Relaxed point defects in YPr4Au2Bi (I4/mcm)

Each is one defect in a periodic cell, named by the atoms that it adds and removes. Nearby atoms may have rearranged, and its site needn't be the most stable one. Unless it was free, the lattice is the bulk crystal's, which may come from another functional.

One Bi vacancy (Au16Bi7Pr32Y8), relaxed in r2SCAN+rVV10:
63
Lattice="-8.4144 -8.4144 0 0 -16.8288 0 -16.8288 -16.8288 13.2188" pbc="T T T"
Au -7.261 -22.225 0.029
Au -5.376 -18 0.011
Au -3.019 -15.675 0.029
Au -7.244 -13.79 0.011
Y -4.207 -12.622 0.02
Au -1.171 -11.453 0.011
Au -5.396 -9.568 0.029
Au -3.038 -7.244 0.011
Y -4.207 -4.207 0.02
Au -1.154 -3.019 0.029
Pr -9.746 -22.348 1.857
Pr -7.097 -19.72 1.859
Pr -2.895 -18.161 1.857
Pr -5.523 -15.511 1.859
Pr -9.732 -13.937 1.859
Pr -7.083 -11.309 1.857
Pr -2.892 -9.732 1.859
Pr -5.519 -7.083 1.857
Bi -8.414 -16.829 3.305
Bi -4.207 -12.622 3.305
Bi -4.207 -4.207 3.305
Pr -13.937 -26.561 4.75
Pr -9.732 -19.72 4.75
Pr -11.306 -15.511 4.75
Pr -7.097 -13.937 4.75
Pr -11.309 -23.911 4.753
Pr -7.083 -22.348 4.753
Pr -13.934 -18.161 4.753
Pr -9.746 -11.309 4.753
Au -15.658 -28.282 6.599
Au -11.433 -26.397 6.58
Y -16.829 -25.243 6.613
Au -13.79 -24.072 6.599
Au -9.568 -22.225 6.58
Y -12.622 -21.036 6.589
Au -15.675 -19.847 6.58
Au -11.453 -18 6.599
Au -13.81 -15.675 6.58
Au -9.585 -13.79 6.599
Y -12.622 -12.622 6.589
Y -16.829 -16.829 6.653
Pr -15.509 -30.767 8.45
Pr -18.151 -28.134 8.457
Pr -13.938 -26.566 8.457
Pr -11.306 -23.924 8.45
Pr -15.506 -22.352 8.457
Pr -18.148 -19.72 8.45
Pr -13.938 -18.148 8.45
Pr -11.305 -15.506 8.457
Bi -16.829 -25.243 9.914
Bi -12.622 -21.036 9.914
Bi -16.829 -16.829 9.914
Bi -12.622 -12.622 9.914
Pr -19.72 -34.977 11.378
Pr -22.352 -32.335 11.372
Pr -18.148 -30.767 11.378
Pr -15.506 -28.134 11.372
Pr -19.72 -26.566 11.372
Pr -22.352 -23.924 11.378
Pr -18.151 -22.352 11.372
Pr -15.509 -19.72 11.378
Y -16.829 -25.243 13.215
Y -16.829 -16.829 13.175
